Relaxed point defects in Al2GeTe (I-42d)

Each is one defect in a periodic cell, named by the atoms that it adds and removes. Nearby atoms may have rearranged, and its site needn't be the most stable one. Unless it was free, the lattice is the bulk crystal's, which may come from another functional.

Sn in place of one Te atom (Al64Ge32SnTe31, charge +2, atomic moments summing to 1 μB), relaxed in r2SCAN+rVV10:
128
Lattice="0 -11.9267 -11.9243 -11.9267 0 -11.9243 11.9267 0 -11.9243" pbc="T T T"
Al -1.508 -10.18 -31.309
Ge 2.98 -8.97 -29.823
Ge -2.97 -8.949 -29.789
Te 0.003 -5.969 -29.802
Al -4.24 -10.44 -28.319
Al 1.752 -10.438 -28.26
Al -1.724 -7.461 -28.302
Ge -2.995 -11.911 -26.811
Te 5.957 -8.959 -26.836
Te 0.018 -8.941 -26.803
Ge -2.984 -5.98 -26.821
Ge 2.969 -5.962 -26.818
Te -0.001 -2.987 -26.831
Al -7.452 -10.692 -25.346
Al -1.487 -10.686 -25.308
Al 4.476 -10.663 -25.309
Al -4.474 -7.212 -25.327
Al 1.499 -7.184 -25.294
Al -1.493 -4.723 -25.343
Te 8.937 -8.956 -23.863
Ge -0.001 -0.011 -23.853
Ge -5.956 -11.916 -23.849
Te -2.98 -8.945 -23.839
Te 2.979 -8.943 -23.831
Ge -5.969 -5.974 -23.839
Ge -0.024 -5.952 -23.824
Ge 5.962 -5.968 -23.836
Al -10.672 -10.453 -22.375
Al 7.182 -10.429 -22.368
Al -7.206 -7.471 -22.35
Al -4.728 -4.478 -22.352
Al 1.268 -4.466 -22.354
Al -1.259 -1.493 -22.377
Al -4.715 -10.442 -22.345
Al 1.232 -10.44 -22.334
Al -1.242 -7.463 -22.336
Al 4.73 -7.454 -22.331
Te 8.934 -11.922 -20.892
Ge -11.893 -8.956 -20.873
Ge -5.962 -8.953 -20.86
Ge 5.964 -8.957 -20.852
Ge -0.005 -8.95 -20.85
Te -8.937 -5.972 -20.862
Te -2.992 -5.972 -20.863
Te 2.977 -5.959 -20.857
Te 8.947 -5.98 -20.855
Ge -5.971 -2.993 -20.863
Ge -0.036 -2.986 -20.875
Ge 5.956 -2.981 -20.85
Al -7.446 -10.218 -19.379
Al -1.493 -10.193 -19.363
Al 4.458 -10.185 -19.368
Al -10.435 -7.692 -19.363
Al -4.469 -7.721 -19.363
Al 1.488 -7.714 -19.365
Al 7.452 -7.716 -19.364
Al -1.494 -4.251 -19.367
Al -7.462 -4.221 -19.363
Al 4.464 -4.218 -19.362
Al 1.501 -1.758 -19.387
Al -4.485 -1.724 -19.387
Ge -2.985 -8.958 -17.875
Ge 2.979 -8.944 -17.874
Te -5.965 -5.97 -17.886
Te -0.007 -5.97 -17.878
Te 5.959 -5.968 -17.893
Ge -8.948 -2.982 -17.877
Ge -2.986 -2.972 -17.907
Ge 2.959 -2.986 -17.862
Ge 8.943 -2.995 -17.872
Sn -0.002 -0.004 -17.884
Te 5.962 -0.016 -17.888
Al -4.216 -10.455 -16.392
Al 1.744 -10.445 -16.392
Al -7.711 -7.457 -16.358
Al -1.744 -7.471 -16.39
Al 4.216 -7.448 -16.39
Al -10.185 -4.47 -16.391
Al -4.214 -4.484 -16.361
Al 1.715 -4.478 -16.377
Al 7.704 -4.491 -16.389
Al -7.713 -1.487 -16.396
Al 4.232 -1.5 -16.388
Al -1.757 -1.507 -16.342
Te -0.001 -8.955 -14.907
Te 5.962 -8.942 -14.906
Ge -2.972 -5.978 -14.894
Ge 2.973 -5.961 -14.897
Te -5.958 -2.984 -14.918
Te -0.023 -3.001 -14.876
Te 5.959 -3.001 -14.903
Ge -8.946 -0.005 -14.9
Ge 2.989 -0.03 -14.876
Ge 8.943 -0.012 -14.898
Al -1.488 -10.697 -13.418
Al -4.484 -7.205 -13.405
Al 1.485 -7.218 -13.416
Al -1.504 -4.755 -13.369
Al -7.444 -4.733 -13.408
Al 4.465 -4.732 -13.401
Al -4.48 -1.274 -13.39
Al 1.476 -1.255 -13.377
Al -10.44 -1.246 -13.419
Al 7.447 -1.25 -13.421
Te 2.986 -8.951 -11.937
Ge 0.017 -5.986 -11.897
Te -8.939 -2.985 -11.937
Te -2.986 -2.996 -11.908
Te 2.975 -2.993 -11.913
Te 8.932 -2.993 -11.935
Ge -0.007 -0.005 -11.902
Ge 5.954 -0.023 -11.922
Al -1.272 -7.475 -10.427
Al -4.735 -4.484 -10.403
Al 1.238 -4.478 -10.408
Al -7.184 -1.509 -10.446
Al -1.24 -1.5 -10.41
Al 4.711 -1.499 -10.42
Te -8.934 -0.018 -8.965
Ge -0.001 -2.989 -8.925
Te -2.981 -0.007 -8.935
Te 2.979 -0.003 -8.936
Al -1.493 -4.224 -7.438
Al -4.462 -1.754 -7.443
Al 1.489 -1.745 -7.442
Te -0.001 -0.006 -5.958
Te 5.96 0.001 -5.969
Al -1.745 -1.495 -4.467

Sn in place of one Te atom (Al64Ge32SnTe31, charge -1, atomic moments summing to 0.5 μB), relaxed in r2SCAN+rVV10:
128
Lattice="0 -11.9267 -11.9243 -11.9267 0 -11.9243 11.9267 0 -11.9243" pbc="T T T"
Ge -0.002 -11.925 -35.749
Al -1.457 -10.242 -31.248
Ge 2.954 -8.987 -29.793
Al 1.676 -10.545 -28.319
Al -4.188 -10.432 -28.319
Al -1.741 -7.483 -28.316
Ge 3.01 -11.917 -26.805
Te 0.015 -8.953 -26.819
Ge -2.974 -5.978 -26.831
Ge 2.977 -5.965 -26.816
Al -7.448 -10.684 -25.339
Al -1.494 -10.692 -25.349
Al 4.49 -10.696 -25.317
Al -4.472 -7.207 -25.341
Al 1.477 -7.213 -25.336
Al -1.492 -4.736 -25.34
Ge -5.975 -11.925 -23.832
Te -2.984 -8.949 -23.846
Te 2.982 -8.948 -23.847
Ge -0.006 -5.978 -23.847
Ge 5.966 -5.964 -23.833
Al -4.732 -10.431 -22.353
Al 1.233 -10.439 -22.361
Al 7.206 -10.442 -22.35
Al -7.202 -7.457 -22.361
Al -1.244 -7.46 -22.353
Al -4.729 -4.473 -22.363
Al 1.229 -4.482 -22.371
Al -10.692 -10.424 -22.331
Al 4.725 -7.458 -22.344
Al -1.236 -1.506 -22.336
Te 8.933 -11.916 -20.892
Ge -5.969 -8.941 -20.855
Ge 0.001 -8.949 -20.861
Ge 5.967 -8.948 -20.859
Ge 11.891 -8.934 -20.863
Te -8.941 -5.97 -20.859
Te -2.984 -5.957 -20.865
Te 2.98 -5.964 -20.869
Te 8.951 -5.968 -20.862
Ge -5.96 -2.986 -20.858
Ge 0.036 -2.995 -20.87
Ge 5.962 -2.984 -20.859
Al -7.474 -10.196 -19.385
Al -1.494 -10.186 -19.376
Al 4.475 -10.183 -19.37
Al -10.444 -7.733 -19.379
Al -4.469 -7.705 -19.375
Al 1.49 -7.702 -19.374
Al 7.454 -7.714 -19.355
Al -7.457 -4.221 -19.374
Al -1.482 -4.195 -19.384
Al 4.477 -4.223 -19.358
Al -4.453 -1.73 -19.389
Al 1.456 -1.692 -19.326
Sn 0.003 -0.004 -17.973
Ge -2.983 -8.947 -17.88
Ge 2.98 -8.942 -17.88
Ge 8.948 -8.94 -17.904
Te -11.92 -5.968 -17.885
Te -5.961 -5.962 -17.881
Te -0.006 -5.962 -17.892
Te 5.965 -5.968 -17.887
Ge -8.944 -2.983 -17.876
Ge 2.98 -2.993 -17.91
Ge 8.947 -2.987 -17.877
Ge -2.951 -2.937 -17.874
Te -5.959 -0.001 -17.887
Te 5.959 -0.004 -17.889
Al -4.222 -10.446 -16.4
Al 1.747 -10.436 -16.391
Al -7.724 -7.469 -16.381
Al -1.742 -7.45 -16.399
Al 4.219 -7.446 -16.391
Al -10.184 -4.479 -16.394
Al -4.196 -4.454 -16.383
Al 1.744 -4.451 -16.398
Al 7.709 -4.486 -16.391
Al -7.704 -1.484 -16.397
Al 4.187 -1.502 -16.4
Al -1.673 -1.385 -16.392
Te -5.96 -8.948 -14.906
Te -0.001 -8.945 -14.907
Te 5.965 -8.947 -14.913
Ge -2.973 -5.962 -14.896
Ge 2.973 -5.954 -14.909
Te -11.924 -2.983 -14.904
Te -5.964 -2.981 -14.905
Te -0.007 -2.98 -14.898
Te 5.963 -2.984 -14.915
Ge -8.944 -0.002 -14.896
Ge -3.009 -0.017 -14.877
Ge 8.943 0.001 -14.896
Al -1.485 -10.694 -13.406
Al -4.473 -7.199 -13.408
Al 1.493 -7.194 -13.414
Al -7.449 -4.728 -13.406
Al -1.472 -4.718 -13.414
Al 4.471 -4.725 -13.421
Al -10.442 -1.231 -13.403
Al -4.49 -1.236 -13.387
Al 1.497 -1.24 -13.426
Al 7.447 -1.247 -13.416
Te -2.983 -8.944 -11.934
Te 2.979 -8.944 -11.93
Ge 0.007 -5.953 -11.92
Ge 5.96 -5.967 -11.928
Te -8.942 -2.982 -11.933
Te -2.978 -2.985 -11.92
Te 2.986 -2.983 -11.922
Te 8.947 -2.988 -11.931
Ge 0.002 -0.004 -11.931
Ge 5.973 -0.004 -11.91
Al -1.228 -7.448 -10.442
Al -4.719 -4.474 -10.416
Al 1.246 -4.471 -10.427
Al -7.206 -1.486 -10.421
Al -1.228 -1.495 -10.435
Al 4.73 -1.497 -10.432
Te -8.932 -0.012 -8.96
Ge 0.002 -2.984 -8.932
Te -2.98 -0.003 -8.948
Te 2.982 -0.002 -8.945
Al -1.488 -4.228 -7.444
Al -4.472 -1.747 -7.446
Al 1.496 -1.745 -7.45
Te 0.001 -0.002 -5.963
Al -1.747 -1.492 -4.464

Sn in place of one Te atom (Al64Ge32SnTe31, charge +1, atomic moments summing to 1.5 μB), relaxed in r2SCAN+rVV10:
128
Lattice="0 -11.9267 -11.9243 -11.9267 0 -11.9243 11.9267 0 -11.9243" pbc="T T T"
Al -1.501 -10.174 -31.312
Ge -2.974 -8.939 -29.797
Al -4.229 -10.436 -28.326
Al 1.748 -10.426 -28.305
Al -1.729 -7.452 -28.31
Ge -2.98 -11.913 -26.826
Te 0.015 -8.932 -26.818
Ge -2.981 -5.97 -26.821
Ge 2.977 -5.959 -26.821
Al -7.448 -10.689 -25.346
Al -1.481 -10.681 -25.33
Al 4.472 -10.673 -25.333
Al -4.473 -7.205 -25.333
Al 1.495 -7.186 -25.316
Al -1.489 -4.716 -25.343
Ge -5.949 -11.918 -23.854
Te -8.939 -8.952 -23.855
Te -2.974 -8.943 -23.847
Te 2.981 -8.944 -23.845
Ge -5.964 -5.969 -23.839
Ge 5.967 -5.969 -23.845
Ge -0.014 -5.95 -23.831
Ge 0.005 -0.006 -23.847
Al -10.67 -10.452 -22.366
Al -4.714 -10.435 -22.356
Al 1.234 -10.437 -22.351
Al 7.186 -10.432 -22.373
Al -7.2 -7.466 -22.355
Al 4.731 -7.457 -22.352
Al -4.726 -4.473 -22.357
Al 1.267 -4.462 -22.36
Al -1.252 -1.487 -22.371
Al -1.236 -7.459 -22.346
Te 8.936 -11.918 -20.889
Ge -5.959 -8.952 -20.863
Ge 5.963 -8.953 -20.861
Ge -11.893 -8.948 -20.869
Ge 0.001 -8.948 -20.857
Te -8.937 -5.963 -20.87
Te -2.987 -5.972 -20.869
Te 2.982 -5.96 -20.867
Te 8.949 -5.97 -20.867
Ge -0.032 -2.989 -20.872
Ge 5.965 -2.982 -20.859
Al -7.447 -10.207 -19.386
Al -1.491 -10.189 -19.374
Al 4.463 -10.185 -19.377
Al -10.424 -7.692 -19.37
Al -4.469 -7.717 -19.372
Al 1.494 -7.713 -19.373
Al 7.453 -7.709 -19.379
Al -7.459 -4.219 -19.371
Al -1.499 -4.244 -19.37
Al 4.472 -4.219 -19.376
Al 1.497 -1.76 -19.387
Al -4.481 -1.73 -19.393
Te 5.963 -11.924 -17.895
Ge -2.983 -8.956 -17.882
Ge -8.928 -8.95 -17.897
Ge 2.984 -8.946 -17.878
Te -11.921 -5.965 -17.884
Te -5.962 -5.968 -17.893
Te -0.002 -5.971 -17.885
Te 5.963 -5.965 -17.893
Ge -8.944 -2.98 -17.88
Ge -2.997 -2.983 -17.903
Ge 2.969 -2.992 -17.869
Ge 8.946 -2.988 -17.877
Sn 0 -0.002 -17.866
Te 5.965 -0.011 -17.892
Al -4.213 -10.453 -16.397
Al 1.748 -10.445 -16.397
Al -1.744 -7.466 -16.398
Al -7.705 -7.448 -16.375
Al 4.218 -7.45 -16.395
Al -10.181 -4.47 -16.396
Al -4.217 -4.486 -16.38
Al 1.725 -4.48 -16.382
Al 7.708 -4.483 -16.395
Al -7.709 -1.484 -16.4
Al -1.749 -1.508 -16.383
Al 4.228 -1.497 -16.396
Te -5.964 -8.956 -14.918
Te 0.002 -8.953 -14.912
Te 5.967 -8.942 -14.911
Ge -2.974 -5.976 -14.901
Ge 2.979 -5.964 -14.896
Te -5.956 -2.98 -14.921
Te -0.017 -3.003 -14.889
Te 5.962 -2.991 -14.908
Ge -8.942 -0.003 -14.9
Ge 2.979 -0.019 -14.896
Ge 8.949 -0.007 -14.898
Al -1.482 -10.696 -13.418
Al -4.479 -7.206 -13.418
Al 1.489 -7.219 -13.417
Al -7.439 -4.729 -13.419
Al -1.495 -4.749 -13.392
Al 4.472 -4.729 -13.407
Al -4.47 -1.258 -13.411
Al 1.477 -1.25 -13.401
Al -10.436 -1.24 -13.418
Al 7.45 -1.244 -13.421
Te -2.985 -8.954 -11.938
Ge 0.015 -5.983 -11.905
Te -8.934 -2.982 -11.938
Te -2.979 -2.99 -11.924
Te 2.975 -2.989 -11.922
Te 8.938 -2.984 -11.932
Ge -0.003 -0.001 -11.914
Ge 5.952 -0.015 -11.928
Al -1.263 -7.472 -10.432
Al -4.729 -4.477 -10.428
Al 1.237 -4.474 -10.42
Al -7.18 -1.502 -10.449
Al -1.235 -1.496 -10.427
Al 4.716 -1.5 -10.431
Te -8.93 -0.021 -8.961
Ge -0.001 -2.984 -8.932
Ge 5.957 -2.989 -8.943
Te -2.979 -0.004 -8.944
Te 2.981 -0.002 -8.946
Al -4.462 -1.749 -7.451
Al -1.491 -4.221 -7.446
Al 1.493 -1.745 -7.45
Te 0.002 -0.004 -5.963
Al -1.743 -1.492 -4.472
Te 0.003 -2.982 -2.984

Cu in place of one Al atom (Al23CuGe12Te12, charge -2), relaxed in r2SCAN+rVV10:
48
Lattice="2.9817 -8.9451 -5.9622 2.9817 8.9451 -5.9622 8.9451 -2.9817 5.9622" pbc="T T T"
Ge 5.953 -2.953 -8.94
Al 7.499 -1.711 -7.486
Al 4.503 1.819 -7.479
Al 4.513 -4.231 -7.422
Ge 8.953 -2.97 -5.961
Te 5.956 0.001 -5.967
Ge 3.054 -8.793 -5.864
Te 5.944 -5.976 -5.935
Cu 4.385 -7.443 -4.477
Al 7.696 -4.501 -4.523
Al 13.727 -4.416 -4.522
Al 4.214 -1.49 -4.466
Al 10.213 -1.487 -4.477
Al 7.711 1.492 -4.491
Al 4.21 4.506 -4.473
Ge 3.056 -6.095 -3.088
Te 5.94 -8.921 -3.014
Ge 8.929 -5.97 -2.985
Te 5.95 -3.011 -2.99
Te 11.932 -2.982 -2.972
Ge 2.971 -0.009 -2.96
Ge 8.939 -0.008 -2.987
Te 5.962 2.979 -2.995
Te 11.912 2.97 -2.999
Al 10.456 -10.753 -1.461
Al 7.42 -7.251 -1.517
Al 4.368 -4.772 -1.525
Al 10.443 -4.738 -1.502
Al 1.398 -1.175 -1.451
Al 7.423 -1.246 -1.504
Al 10.425 1.244 -1.491
Al 4.434 1.283 -1.458
Al 7.456 4.729 -1.495
Te 8.955 -8.938 -0.007
Ge 5.94 -5.957 -0.044
Ge 11.92 -5.979 0.009
Te 2.958 -2.951 0.001
Te 8.938 -2.983 -0.007
Ge 5.936 -0.011 0.002
Ge 11.919 0.006 0.005
Te 8.938 2.982 0.006
Al 10.727 -7.497 1.543
Al 7.182 -4.496 1.475
Al 4.683 -1.471 1.54
Al 10.687 -1.486 1.507
Al 7.193 1.479 1.492
Ge 5.971 -2.986 2.966
Te 8.938 0 2.994

Cu in place of one Al atom (Al23CuGe12Te12), relaxed in r2SCAN+rVV10:
48
Lattice="2.9817 -8.9451 -5.9622 2.9817 8.9451 -5.9622 8.9451 -2.9817 5.9622" pbc="T T T"
Ge 5.913 0.196 -11.759
Ge 5.921 2.797 -9.061
Ge 5.972 -2.961 -8.949
Te 8.918 0.032 -8.924
Al 7.481 -1.727 -7.47
Al 4.458 1.67 -7.452
Al 4.52 -4.227 -7.442
Ge 2.991 -2.985 -5.967
Ge 8.949 -2.982 -5.964
Te 11.899 -0.011 -5.977
Ge 2.999 3.005 -5.979
Te 5.945 -5.961 -5.933
Te 5.946 -0.03 -5.93
Cu 4.426 -7.5 -4.497
Al 7.705 -4.496 -4.512
Al 13.655 -4.437 -4.451
Al 10.174 -1.495 -4.471
Al 7.7 1.49 -4.481
Al 4.232 4.499 -4.483
Al 4.19 -1.506 -4.431
Ge 8.935 -5.97 -2.986
Te 5.955 -3.008 -2.989
Te 11.872 -3.009 -2.957
Ge 2.978 0.043 -2.955
Ge 8.94 0.005 -2.981
Te 5.966 2.997 -2.995
Al 4.468 -4.833 -1.585
Al 10.428 -10.683 -1.513
Al 7.452 -7.234 -1.513
Al 10.408 -4.746 -1.478
Al 7.436 -1.24 -1.495
Al 4.468 1.304 -1.475
Al 10.449 1.257 -1.516
Al 7.458 4.728 -1.493
Al 1.489 -1.095 -1.384
Ge 5.969 -5.983 -0.016
Te 2.974 -2.99 -0.046
Te 8.94 -2.974 -0.001
Ge 5.949 0.016 -0.002
Te 8.958 2.99 -0.006
Al 10.7 -7.503 1.43
Al 7.202 -4.48 1.467
Al 4.699 -1.473 1.487
Al 10.694 -1.467 1.482
Al 7.206 1.497 1.485
Te 8.987 -5.923 3.022
Ge 5.962 -2.987 2.966
Te 8.953 0.024 2.976

Cu in place of one Al atom (Al23CuGe12Te12, charge +2), relaxed in r2SCAN+rVV10:
48
Lattice="2.9817 -8.9451 -5.9622 2.9817 8.9451 -5.9622 8.9451 -2.9817 5.9622" pbc="T T T"
Ge 5.869 0.224 -11.687
Ge 5.866 2.708 -9.132
Te 8.901 -0.073 -9
Ge 5.976 -2.995 -8.943
Al 7.454 -1.742 -7.472
Al 4.422 1.623 -7.469
Al 4.507 -4.218 -7.439
Ge 8.974 -2.972 -5.963
Ge 3.01 2.986 -5.988
Ge 8.917 2.958 -5.986
Te 5.984 -5.955 -5.933
Ge 2.993 -2.989 -5.939
Te 5.947 -0.038 -5.94
Cu 4.492 -7.427 -4.494
Al 7.717 -4.456 -4.511
Al 10.168 -1.466 -4.482
Al 7.673 1.491 -4.488
Al 4.245 4.484 -4.507
Al 13.611 -4.434 -4.388
Al 4.195 -1.493 -4.431
Ge 8.927 -5.991 -2.99
Te 5.96 -3.012 -2.992
Ge 8.937 0.023 -2.982
Te 5.978 3.01 -2.983
Te 11.812 -3.035 -2.932
Ge 2.983 0.052 -2.94
Al 4.469 -4.865 -1.668
Al 7.381 -7.235 -1.587
Al 10.417 -10.554 -1.486
Al 10.368 -4.771 -1.453
Al 7.454 -1.24 -1.507
Al 4.493 1.301 -1.482
Al 10.454 1.25 -1.514
Al 7.481 4.734 -1.497
Al 1.523 -1.084 -1.34
Te 3.005 -3.021 -0.064
Te 8.889 -8.892 -0.007
Te 8.942 -2.975 0.012
Ge 5.978 0.006 0
Te 8.986 3 0.008
Al 10.654 -7.446 1.47
Al 7.226 -4.491 1.451
Al 4.747 -1.515 1.458
Al 10.698 -1.472 1.479
Al 7.225 1.503 1.467
Ge 6.027 -2.993 3.008
Te 8.971 0.032 2.989
Te 8.983 -5.9 3.066

Cu in place of one Al atom (Al23CuGe12Te12, charge -1, atomic moments summing to 0.5 μB), relaxed in r2SCAN+rVV10:
48
Lattice="2.9817 -8.9451 -5.9622 2.9817 8.9451 -5.9622 8.9451 -2.9817 5.9622" pbc="T T T"
Ge 5.974 2.828 -9.058
Ge 5.965 -2.958 -8.946
Al 7.49 -1.72 -7.476
Al 4.475 1.736 -7.466
Al 4.515 -4.226 -7.434
Ge 2.984 -2.989 -5.962
Ge 8.951 -2.974 -5.963
Te 5.949 -0.015 -5.951
Ge 2.987 2.992 -5.969
Te 5.95 -5.962 -5.941
Ge 2.978 -8.776 -5.832
Cu 4.404 -7.471 -4.493
Al 7.704 -4.495 -4.515
Al 13.684 -4.43 -4.478
Al 10.19 -1.488 -4.472
Al 7.701 1.49 -4.484
Al 4.22 4.501 -4.479
Al 4.2 -1.496 -4.448
Te 5.943 -8.923 -2.991
Ge 8.931 -5.97 -2.985
Te 5.954 -3.006 -2.993
Te 11.898 -2.996 -2.965
Ge 2.974 0.018 -2.958
Ge 8.938 0.002 -2.983
Te 5.961 2.989 -2.994
Al 4.434 -4.807 -1.56
Al 10.434 -10.71 -1.489
Al 7.437 -7.243 -1.516
Al 10.423 -4.742 -1.488
Al 7.43 -1.241 -1.497
Al 4.453 1.291 -1.466
Al 10.439 1.25 -1.501
Al 7.457 4.729 -1.492
Al 1.451 -1.129 -1.407
Te 8.933 -8.944 -0.01
Ge 5.959 -5.975 -0.026
Te 2.971 -2.979 -0.033
Te 8.939 -2.979 -0.004
Ge 5.944 0.003 0.001
Te 8.949 2.986 0
Al 10.709 -7.496 1.479
Al 7.196 -4.49 1.476
Al 4.694 -1.476 1.51
Al 10.689 -1.477 1.495
Al 7.2 1.488 1.491
Te 8.969 -5.943 3.003
Ge 5.966 -2.99 2.965
Te 8.946 0.011 2.985

Cu in place of one Al atom (Al23CuGe12Te12, charge +1, atomic moments summing to 0.6 μB), relaxed in r2SCAN+rVV10:
48
Lattice="2.9817 -8.9451 -5.9622 2.9817 8.9451 -5.9622 8.9451 -2.9817 5.9622" pbc="T T T"
Ge 5.901 0.188 -11.742
Ge 5.898 2.775 -9.079
Te 8.901 -0.024 -8.965
Ge 5.973 -2.977 -8.946
Al 7.465 -1.737 -7.467
Al 4.447 1.653 -7.454
Al 4.513 -4.221 -7.442
Ge 2.992 -2.983 -5.957
Ge 8.957 -2.98 -5.961
Te 11.882 0.018 -5.973
Ge 2.999 2.997 -5.982
Ge 8.931 2.964 -5.978
Te 5.957 -5.96 -5.938
Te 5.946 -0.033 -5.93
Cu 4.445 -7.453 -4.499
Al 7.707 -4.479 -4.508
Al 10.17 -1.486 -4.472
Al 7.688 1.489 -4.483
Al 4.235 4.49 -4.492
Al 13.637 -4.44 -4.423
Al 4.194 -1.502 -4.431
Ge 8.93 -5.979 -2.986
Te 5.956 -3.009 -2.989
Ge 8.938 0.012 -2.981
Te 5.971 3.003 -2.991
Te 11.852 -3.017 -2.947
Ge 2.981 0.043 -2.95
Al 4.467 -4.835 -1.612
Al 10.429 -10.61 -1.501
Al 7.411 -7.232 -1.549
Al 10.392 -4.753 -1.47
Al 7.446 -1.24 -1.499
Al 4.48 1.299 -1.482
Al 10.453 1.253 -1.518
Al 7.467 4.73 -1.493
Al 1.511 -1.111 -1.378
Te 2.989 -3.003 -0.042
Te 8.942 -2.973 0.005
Ge 5.962 0.013 -0.001
Te 8.97 2.993 -0.001
Al 10.683 -7.475 1.443
Al 7.219 -4.485 1.458
Al 4.726 -1.491 1.476
Al 10.699 -1.472 1.482
Al 7.213 1.501 1.478
Te 8.986 -5.918 3.034
Ge 5.996 -2.993 2.99
Te 8.964 0.029 2.98

Mn in place of one Al atom (Al23Ge12MnTe12, charge +4, atomic moments summing to 2.7 μB), relaxed in r2SCAN+rVV10:
48
Lattice="2.9817 -8.9451 -5.9622 2.9817 8.9451 -5.9622 8.9451 -2.9817 5.9622" pbc="T T T"
Ge 5.912 2.953 -8.993
Ge 6.008 -3.009 -8.942
Te 8.954 -0.093 -8.884
Al 4.43 -4.209 -7.509
Al 4.462 1.66 -7.471
Al 7.438 -1.757 -7.422
Te 5.93 -5.925 -6.012
Ge 3.023 2.972 -5.973
Ge 8.95 2.978 -5.958
Ge 2.975 -8.891 -5.925
Ge 8.946 -3.017 -5.938
Te 5.973 -0.009 -5.944
Te 11.909 0.018 -5.941
Al 7.647 -4.483 -4.482
Al 4.204 -1.476 -4.506
Al 10.173 -1.472 -4.497
Al 7.712 1.502 -4.484
Al 4.282 4.465 -4.505
Mn 4.377 -7.466 -4.438
Al 13.661 -4.445 -4.391
Ge 8.911 -5.986 -2.989
Te 5.937 -2.977 -2.996
Te 11.885 -2.991 -2.978
Ge 2.99 0.028 -2.98
Te 5.996 2.986 -2.967
Ge 8.944 -0.007 -2.95
Te 11.939 3.006 -2.93
Ge 8.972 5.943 -2.945
Al 10.417 -10.605 -1.497
Al 7.43 -7.23 -1.521
Al 4.492 -4.738 -1.544
Al 10.377 -4.707 -1.516
Al 1.531 -1.225 -1.472
Al 7.426 -1.241 -1.506
Al 4.472 1.292 -1.518
Al 10.429 1.272 -1.489
Al 7.487 4.701 -1.471
Ge 11.904 -5.944 -0.027
Te 3.024 -2.995 -0.008
Te 8.921 -2.98 0.008
Ge 5.94 0.017 -0.001
Te 8.983 2.995 0.047
Al 10.66 -1.485 1.442
Al 10.645 -7.407 1.451
Al 7.221 -4.481 1.485
Al 4.753 -1.496 1.492
Al 7.21 1.499 1.464
Te 8.938 0.001 2.965

Mn in place of one Al atom (Al23Ge12MnTe12, charge +2, atomic moments summing to 3.8 μB), loosely relaxed in r2SCAN+rVV10:
48
Lattice="2.9817 -8.9451 -5.9622 2.9817 8.9451 -5.9622 8.9451 -2.9817 5.9622" pbc="T T T"
Ge 5.899 2.876 -9.008
Ge 5.969 -2.982 -8.946
Te 8.957 -0.102 -8.909
Al 4.469 -4.201 -7.479
Al 7.436 -1.772 -7.432
Al 4.441 1.694 -7.443
Te 6 -5.916 -6.017
Ge 2.981 2.99 -5.955
Ge 8.933 2.976 -5.97
Ge 8.96 -2.984 -5.942
Ge 14.853 -2.897 -5.885
Te 5.952 -0.016 -5.94
Te 11.897 0.021 -5.945
Mn 4.402 -7.449 -4.469
Al 7.707 -4.464 -4.481
Al 4.207 -1.489 -4.47
Al 10.18 -1.485 -4.469
Al 7.698 1.491 -4.489
Al 4.238 4.478 -4.49
Al 13.645 -4.449 -4.43
Ge 8.925 -5.984 -2.983
Te 5.949 -2.992 -2.984
Te 11.876 -3.001 -2.951
Ge 2.977 0.02 -2.969
Ge 8.941 0.012 -2.97
Te 5.981 2.998 -2.986
Ge 8.983 5.945 -2.958
Al 4.463 -4.775 -1.567
Al 10.425 -10.595 -1.506
Al 7.432 -7.224 -1.52
Al 10.392 -4.735 -1.492
Al 7.447 -1.24 -1.505
Al 4.489 1.271 -1.524
Al 10.444 1.253 -1.505
Al 7.468 4.724 -1.489
Al 1.511 -1.185 -1.44
Ge 11.921 -5.95 -0.001
Te 2.993 -3.003 -0.022
Te 8.934 -2.976 0.006
Ge 5.958 0.011 -0.006
Te 8.966 2.994 0.009
Al 10.676 -7.437 1.464
Al 7.226 -4.487 1.466
Al 4.752 -1.517 1.463
Al 10.678 -1.482 1.476
Al 7.207 1.504 1.461
Te 8.962 -5.935 3.026
Te 8.942 0.027 2.97

Mn in place of one Al atom (Al23Ge12MnTe12, atomic moments summing to 3.8 μB), loosely relaxed in r2SCAN+rVV10:
48
Lattice="2.9817 -8.9451 -5.9622 2.9817 8.9451 -5.9622 8.9451 -2.9817 5.9622" pbc="T T T"
Ge 5.966 -2.958 -8.963
Ge 5.91 2.882 -8.994
Te 9 -0.057 -8.878
Al 4.477 -4.197 -7.476
Al 7.452 -1.755 -7.438
Al 4.439 1.703 -7.436
Te 6.014 -5.901 -6.021
Ge 8.956 -2.977 -5.955
Te 11.918 -0.003 -5.958
Ge 14.853 -2.866 -5.885
Te 5.946 -0.016 -5.943
Mn 4.416 -7.466 -4.47
Al 7.721 -4.469 -4.478
Al 13.65 -4.443 -4.462
Al 4.195 -1.498 -4.451
Al 10.178 -1.483 -4.464
Al 7.704 1.489 -4.482
Al 4.22 4.489 -4.482
Ge 8.938 -5.972 -2.984
Te 5.951 -2.996 -2.99
Te 11.884 -2.998 -2.964
Ge 2.972 0.02 -2.971
Ge 8.938 0.007 -2.98
Te 5.969 2.996 -3.004
Ge 8.948 5.941 -2.994
Al 10.414 -10.673 -1.518
Al 7.472 -7.222 -1.485
Al 4.467 -4.787 -1.541
Al 10.409 -4.736 -1.479
Al 7.44 -1.239 -1.495
Al 4.489 1.268 -1.513
Al 10.436 1.255 -1.503
Al 7.452 4.727 -1.489
Al 1.481 -1.155 -1.427
Ge 5.97 -5.979 -0.013
Ge 11.924 -5.963 -0.005
Te 2.97 -2.992 -0.034
Te 8.934 -2.976 -0.001
Ge 5.952 0.01 -0.009
Ge 11.917 0.015 -0.003
Te 8.945 2.989 -0.006
Al 10.693 -7.473 1.464
Al 7.208 -4.488 1.479
Al 4.734 -1.512 1.469
Al 10.681 -1.479 1.489
Al 7.2 1.497 1.481
Te 8.967 -5.94 3.009
Te 8.938 0.015 2.97
